Relaxed structures: Fm-3m SrS(100) on Fm-3m MgS(100)

4 cells of SrS(100) on 5 of MgS(100), with [01-1] along [01-3]; the film is strained by −3.9% and −3.9% in the plane and +1.3% along its normal. The learned potential PET-MAD placed the film on the substrate, for up to three pairs of terminations. DFT then relaxed up to 6 Å on each side of the interface, with the rest of the substrate held and the rest of the film rigid, and the same atoms of each slab alone.

The interface (35 Mg, 59 S and 24 Sr atoms), relaxed in r2SCAN+rVV10:
118
Lattice="3.6629 7.3259 0 -7.3259 3.6629 0 0 0 48" pbc="T T F"
S -1.833 1.828 6.906
S -5.496 5.491 6.906
S -1.833 5.491 6.906
S 1.83 5.491 6.906
S -1.833 9.153 6.906
Mg -3.666 3.662 7.089
Mg -0.003 3.662 7.089
Mg -3.666 7.325 7.089
Mg -0.003 7.325 7.089
Mg 3.66 7.325 7.089
Mg -1.832 1.831 9.517
Mg -5.495 5.494 9.517
Mg -1.832 5.494 9.517
Mg 1.831 5.494 9.517
Mg -1.832 9.156 9.517
S -3.664 3.66 9.597
S -0.001 3.66 9.597
S -3.664 7.323 9.597
S -0.001 7.323 9.597
S -3.664 10.986 9.597
Mg 0 0 12.161
S -1.832 1.831 12.161
Mg -3.663 3.663 12.161
Mg 0 3.663 12.161
S -5.494 5.494 12.161
S -1.832 5.494 12.161
S 1.831 5.494 12.161
Mg -3.663 7.326 12.161
Mg 0 7.326 12.161
S -1.832 9.157 12.161
S 0 0 14.751
Mg -1.832 1.831 14.751
S -3.663 3.663 14.751
S 0 3.663 14.751
Mg -5.494 5.494 14.751
Mg -1.832 5.494 14.751
Mg 1.831 5.494 14.751
S -3.663 7.326 14.751
S 0 7.326 14.751
Mg -1.832 9.157 14.751
Mg 0 0 17.341
S -1.832 1.831 17.341
Mg -3.663 3.663 17.341
Mg 0 3.663 17.341
S -5.494 5.494 17.341
S -1.832 5.494 17.341
S 1.831 5.494 17.341
Mg -3.663 7.326 17.341
Mg 0 7.326 17.341
S -1.832 9.157 17.341
S -3.663 3.628 19.908
S 0.036 3.665 19.905
Mg -1.833 5.494 19.945
S -3.696 7.327 19.91
S -0.002 7.361 19.906
Mg -1.777 1.817 19.982
S -7.323 3.664 19.976
Mg -5.507 5.444 19.981
Mg 1.848 5.55 19.982
Mg -1.884 9.173 19.98
Mg -3.624 3.624 22.377
Mg 0.036 3.707 22.367
Mg -3.697 7.291 22.379
Mg -0.04 7.357 22.37
S -1.833 5.491 22.477
S -1.786 1.892 22.648
S -5.431 5.458 22.655
S 1.772 5.544 22.654
S -1.873 9.096 22.661
Mg 0.006 0.012 23.012
S -7.296 3.709 25.613
Sr -0.923 2.799 25.913
Sr -4.544 4.672 25.907
Sr 0.948 6.418 25.912
Sr -2.669 8.29 25.908
S -3.629 1.887 25.978
S -1.795 5.546 26.023
S -5.458 7.375 25.978
Sr -3.628 1.884 28.947
S -0.876 2.783 28.937
Sr -7.29 3.714 28.943
S -4.559 4.627 28.938
S 0.967 6.466 28.938
Sr -5.458 7.378 28.947
S -2.715 8.309 28.939
Sr -1.796 5.547 28.962
S -3.627 1.884 31.988
Sr -0.88 2.8 31.988
S -7.29 3.716 31.988
Sr -4.543 4.631 31.988
S -1.795 5.547 31.988
Sr 0.952 6.463 31.988
S -5.458 7.379 31.988
Sr -2.711 8.294 31.988
Sr -3.627 1.884 35.039
S -0.88 2.8 35.039
Sr -7.29 3.716 35.039
S -4.543 4.631 35.039
Sr -1.795 5.547 35.039
S 0.952 6.463 35.039
Sr -5.458 7.379 35.039
S -2.711 8.294 35.039
S -3.624 1.889 38.077
Sr -0.877 2.803 38.095
S -7.287 3.72 38.077
Sr -4.54 4.634 38.095
S -1.792 5.552 38.077
Sr 0.955 6.466 38.095
S -5.455 7.383 38.077
Sr -2.708 8.297 38.095
Sr -3.623 1.886 41.081
S -0.875 2.803 41.124
Sr -7.286 3.718 41.081
S -4.538 4.634 41.124
Sr -1.791 5.549 41.081
S 0.956 6.466 41.124
Sr -5.454 7.38 41.081
S -2.707 8.297 41.124

The strained slab of Fm-3m SrS(100) alone (24 S and 24 Sr atoms), relaxed in r2SCAN+rVV10:
48
Lattice="3.6629 7.3259 0 -7.3259 3.6629 0 0 0 28.8" pbc="T T F"
S -3.623 1.89 6.79
Sr -0.875 2.805 6.835
S -7.286 3.722 6.79
Sr -4.538 4.637 6.835
S -1.791 5.553 6.79
Sr 0.956 6.468 6.835
S -5.454 7.385 6.79
Sr -2.707 8.3 6.835
Sr -3.625 1.89 9.818
S -0.879 2.807 9.837
Sr -7.288 3.722 9.818
S -4.542 4.638 9.837
Sr -1.794 5.553 9.818
S 0.953 6.47 9.837
Sr -5.457 7.385 9.818
S -2.71 8.302 9.837
S -3.625 1.889 12.873
Sr -0.878 2.805 12.873
S -7.288 3.72 12.873
Sr -4.541 4.636 12.873
S -1.794 5.552 12.873
Sr 0.953 6.468 12.873
S -5.457 7.383 12.873
Sr -2.71 8.299 12.873
Sr -3.625 1.889 15.925
S -0.878 2.805 15.925
Sr -7.288 3.72 15.925
S -4.541 4.636 15.925
Sr -1.794 5.552 15.925
S 0.953 6.468 15.925
Sr -5.457 7.383 15.925
S -2.71 8.299 15.925
S -3.622 1.893 18.962
Sr -0.875 2.808 18.981
S -7.285 3.725 18.962
Sr -4.538 4.639 18.981
S -1.791 5.556 18.962
Sr 0.956 6.47 18.981
S -5.454 7.388 18.962
Sr -2.707 8.302 18.981
Sr -3.621 1.891 21.966
S -0.874 2.807 22.01
Sr -7.284 3.722 21.966
S -4.537 4.639 22.01
Sr -1.79 5.554 21.966
S 0.958 6.47 22.01
Sr -5.453 7.385 21.966
S -2.705 8.302 22.01
